Relaxed structures: Pnma CaZrO3(010) on Pnnm FeSe2(101)

1 cell of CaZrO3(010) on 1 of FeSe2(101), with [001] along [010]; the film is strained by +3.4% and +3.1% in the plane and −1.6% along its normal. The learned potential PET-MAD placed the film on the substrate, for up to three pairs of terminations. DFT then relaxed up to 6 Å on each side of the interface, with the rest of the substrate held and the rest of the film rigid, and the same atoms of each slab alone.

The interface (10 Ca, 16 Fe, 30 O, 32 Se and 10 Zr atoms), relaxed in r2SCAN+rVV10:
98
Lattice="5.745 0 0 0 5.9593 0 0 0 53.76" pbc="T T F"
Se 2.106 2.134 6.529
Se 0.755 5.115 6.527
Fe 2.791 0.012 7.253
Fe 0.078 2.991 7.251
Se 4.98 0.79 7.628
Se 3.631 3.77 7.626
Se 2.111 0.094 9.377
Se 0.758 3.074 9.376
Fe 0.002 0.926 9.938
Fe 2.87 3.907 9.938
Se 3.629 1.742 10.551
Se 4.986 4.72 10.552
Se 0.75 0.949 12.186
Se 2.122 3.929 12.186
Fe 2.873 1.764 12.796
Fe 0 4.744 12.796
Se 4.995 2.579 13.406
Se 3.623 5.559 13.406
Se 2.122 1.788 15.045
Se 0.75 4.768 15.045
Fe 0 2.603 15.655
Fe 2.873 5.583 15.655
Se 4.995 0.439 16.265
Se 3.623 3.418 16.265
Se 0.75 2.627 17.904
Se 2.122 5.607 17.904
Fe 0 0.463 18.514
Fe 2.873 3.442 18.514
Se 3.623 1.278 19.124
Se 4.995 4.257 19.124
Se 0.75 0.487 20.763
Se 2.122 3.466 20.763
Fe 2.873 1.302 21.373
Fe 0 4.281 21.373
Se 4.995 2.117 21.983
Se 3.623 5.096 21.983
Se 2.123 1.32 23.622
Se 0.75 4.3 23.622
Fe 5.742 2.125 24.224
Fe 2.876 5.104 24.224
Se 3.608 2.956 24.838
Se 5.01 5.936 24.838
Se 0.76 2.165 26.478
Se 2.114 5.145 26.478
Fe 2.878 2.974 27.073
Fe 5.741 5.953 27.074
Se 3.655 0.868 27.57
Se 4.964 3.847 27.571
O 2.342 2.903 29.232
O 0.533 5.883 29.232
Ca 0.179 2.147 29.561
Ca 2.696 5.127 29.561
O 3.981 0.72 30.879
O 4.639 3.699 30.88
Zr 2.912 2.49 31.182
Zr 5.709 5.469 31.182
O 1.154 1.365 31.602
O 1.722 4.346 31.602
O 3.492 2.315 33.182
Ca 0.057 2.853 33.197
O 5.128 5.294 33.182
Ca 2.819 5.833 33.198
O 1.162 1.341 34.709
O 1.71 4.319 34.706
Zr 2.874 2.558 35.139
Zr 0.002 5.536 35.139
O 4.036 0.792 35.567
O 4.583 3.773 35.568
Ca 5.68 2.269 37.106
O 2.25 2.819 37.106
Ca 2.94 5.249 37.106
O 0.625 5.797 37.105
O 4.04 0.796 38.641
O 4.584 3.774 38.642
Zr 2.874 2.558 39.073
Zr 0.002 5.536 39.073
O 1.165 1.342 39.504
O 1.713 4.321 39.505
O 3.498 2.295 41.041
Ca 0.068 2.845 41.041
O 5.123 5.274 41.04
Ca 2.811 5.825 41.041
O 1.162 1.341 42.578
O 1.71 4.319 42.576
Zr 2.881 2.595 42.99
Zr 5.74 5.573 42.991
O 4.048 0.807 43.452
O 4.572 3.787 43.452
O 2.233 2.786 44.972
O 0.644 5.762 44.971
Ca 5.609 2.354 45.122
Ca 3.012 5.334 45.124
O 4.149 1.011 46.527
O 4.474 3.99 46.528
Zr 2.743 2.552 46.854
Zr 0.134 5.531 46.853
O 1.192 1.351 47.228
O 1.686 4.332 47.231

The strained slab of Pnma CaZrO3(010) alone (10 Ca, 30 O and 10 Zr atoms), relaxed in r2SCAN+rVV10:
50
Lattice="5.745 0 0 0 5.9593 0 0 0 32" pbc="T T F"
O 2.257 2.893 7.042
O 0.616 5.872 7.042
Ca 0.17 2.147 7.267
Ca 2.703 5.126 7.267
O 3.991 0.752 8.485
O 4.627 3.732 8.484
Zr 2.892 2.494 8.903
Zr 5.725 5.473 8.903
O 1.114 1.428 9.348
O 1.76 4.408 9.348
O 3.507 2.295 10.918
O 5.11 5.273 10.918
Ca 0.055 2.844 10.956
Ca 2.819 5.823 10.956
O 1.161 1.324 12.443
O 1.709 4.302 12.441
Zr 2.873 2.54 12.873
Zr 0 5.519 12.873
O 4.035 0.775 13.301
O 4.582 3.756 13.303
Ca 5.679 2.251 14.841
O 2.249 2.802 14.84
Ca 2.939 5.231 14.841
O 0.624 5.779 14.84
O 4.039 0.779 16.375
O 4.583 3.757 16.376
Zr 2.873 2.54 16.808
Zr 0.001 5.519 16.808
O 1.164 1.324 17.238
O 1.712 4.304 17.239
O 3.497 2.278 18.775
Ca 0.066 2.828 18.776
O 5.122 5.257 18.775
Ca 2.81 5.807 18.776
O 1.161 1.324 20.313
O 1.709 4.302 20.311
Zr 2.88 2.578 20.725
Zr 5.738 5.556 20.726
O 4.047 0.79 21.187
O 4.571 3.77 21.187
O 2.232 2.768 22.707
O 0.642 5.745 22.706
Ca 5.607 2.337 22.857
Ca 3.011 5.317 22.859
O 4.148 0.994 24.262
O 4.473 3.973 24.263
Zr 2.742 2.535 24.588
Zr 0.133 5.514 24.588
O 1.191 1.334 24.963
O 1.685 4.315 24.966

The interface (10 Ca, 16 Fe, 30 O, 32 Se and 10 Zr atoms), relaxed in r2SCAN+rVV10:
98
Lattice="5.745 0 0 0 5.9593 0 0 0 56" pbc="T T F"
Se 2.106 2.134 7.31
Se 0.755 5.115 7.308
Fe 2.791 0.012 8.034
Fe 0.078 2.991 8.032
Se 4.98 0.79 8.409
Se 3.631 3.77 8.406
Se 2.111 0.094 10.158
Se 0.758 3.074 10.157
Fe 0.002 0.926 10.719
Fe 2.87 3.907 10.718
Se 3.629 1.742 11.332
Se 4.986 4.72 11.333
Se 0.75 0.949 12.967
Se 2.122 3.929 12.967
Fe 2.873 1.764 13.577
Fe 0 4.744 13.577
Se 4.995 2.579 14.187
Se 3.623 5.559 14.187
Se 2.122 1.788 15.826
Se 0.75 4.768 15.826
Fe 0 2.603 16.436
Fe 2.873 5.583 16.436
Se 4.995 0.439 17.046
Se 3.623 3.418 17.046
Se 0.75 2.627 18.685
Se 2.122 5.607 18.685
Fe 0 0.463 19.295
Fe 2.873 3.442 19.295
Se 3.623 1.278 19.905
Se 4.995 4.257 19.905
Se 0.75 0.487 21.544
Se 2.122 3.466 21.544
Fe 2.873 1.302 22.154
Fe 0 4.281 22.154
Se 4.995 2.117 22.764
Se 3.623 5.096 22.764
Se 2.115 1.32 24.404
Se 0.756 4.299 24.404
Fe 5.739 2.129 25.011
Fe 2.877 5.11 25.01
Se 3.617 2.97 25.6
Se 4.999 5.949 25.6
Se 0.755 2.194 27.297
Se 2.118 5.174 27.297
Fe 5.717 0.008 27.762
Fe 2.901 2.987 27.762
Se 3.657 0.884 28.358
Se 4.96 3.864 28.358
O 1.734 2.734 30.562
O 1.14 5.714 30.564
Zr 2.738 0.887 31.053
Zr 0.136 3.867 31.053
O 4.503 2.338 31.442
O 4.116 5.318 31.442
Ca 5.575 0.682 32.828
Ca 3.045 3.662 32.829
O 2.182 1.179 32.944
O 0.693 4.158 32.944
O 4.541 2.186 34.455
O 4.079 5.166 34.455
Zr 2.865 0.961 34.922
Zr 0.01 3.941 34.922
O 1.666 2.652 35.385
O 1.209 5.632 35.385
O 3.497 0.69 36.869
Ca 0.066 1.24 36.869
O 5.122 3.669 36.868
Ca 2.81 4.219 36.87
O 1.709 2.714 38.404
O 1.161 5.695 38.407
Zr 2.872 0.952 38.836
Zr 0 3.931 38.837
O 4.581 2.168 39.266
O 4.035 5.146 39.264
Ca 5.678 0.663 40.804
O 2.249 1.213 40.803
Ca 2.939 3.643 40.804
O 0.624 4.191 40.803
O 4.583 2.169 42.34
O 4.039 5.15 42.338
Zr 2.873 0.952 42.771
Zr 0.001 3.931 42.771
O 1.712 2.716 43.202
O 1.163 5.696 43.202
O 3.508 0.7 44.722
Ca 0.049 1.257 44.696
O 5.11 3.678 44.722
Ca 2.826 4.236 44.697
O 1.762 2.826 46.303
O 1.109 5.807 46.305
Zr 2.897 0.913 46.744
Zr 5.724 3.892 46.744
O 4.632 2.143 47.152
O 3.986 5.124 47.151
Ca 0.179 0.567 48.383
Ca 2.696 3.547 48.382
O 2.27 1.306 48.611
O 0.604 4.283 48.611

The strained slab of Pnma CaZrO3(010) alone (10 Ca, 30 O and 10 Zr atoms), relaxed in r2SCAN+rVV10:
50
Lattice="5.745 0 0 0 5.9593 0 0 0 32" pbc="T T F"
O 1.661 2.633 7.031
O 1.211 5.613 7.03
Zr 2.743 0.879 7.418
Zr 0.129 3.859 7.418
O 4.455 2.319 7.745
O 4.163 5.299 7.745
Ca 5.593 0.682 9.138
Ca 3.024 3.662 9.137
O 2.222 1.088 9.298
O 0.65 4.068 9.298
O 4.548 2.123 10.81
O 4.069 5.103 10.81
Zr 2.875 0.919 11.283
Zr 5.742 3.898 11.283
O 1.663 2.592 11.74
O 1.209 5.572 11.74
O 3.495 0.634 13.226
Ca 0.065 1.185 13.226
O 5.12 3.614 13.225
Ca 2.808 4.164 13.226
O 1.707 2.658 14.761
O 1.159 5.64 14.763
Zr 2.871 0.897 15.193
Zr 5.744 3.876 15.193
O 4.58 2.112 15.623
O 4.033 5.091 15.621
Ca 5.677 0.608 17.161
O 2.247 1.158 17.16
Ca 2.937 3.588 17.161
O 0.622 4.136 17.16
O 4.581 2.114 18.696
O 4.037 5.095 18.695
Zr 2.871 0.897 19.128
Zr 5.744 3.875 19.128
O 1.71 2.66 19.559
O 1.162 5.64 19.558
O 3.507 0.645 21.079
Ca 0.048 1.202 21.053
O 5.109 3.623 21.079
Ca 2.824 4.181 21.054
O 1.76 2.771 22.66
O 1.108 5.752 22.662
Zr 2.896 0.858 23.101
Zr 5.722 3.837 23.101
O 4.631 2.088 23.509
O 3.985 5.069 23.507
Ca 0.178 0.512 24.74
Ca 2.694 3.492 24.739
O 2.268 1.251 24.968
O 0.602 4.228 24.967
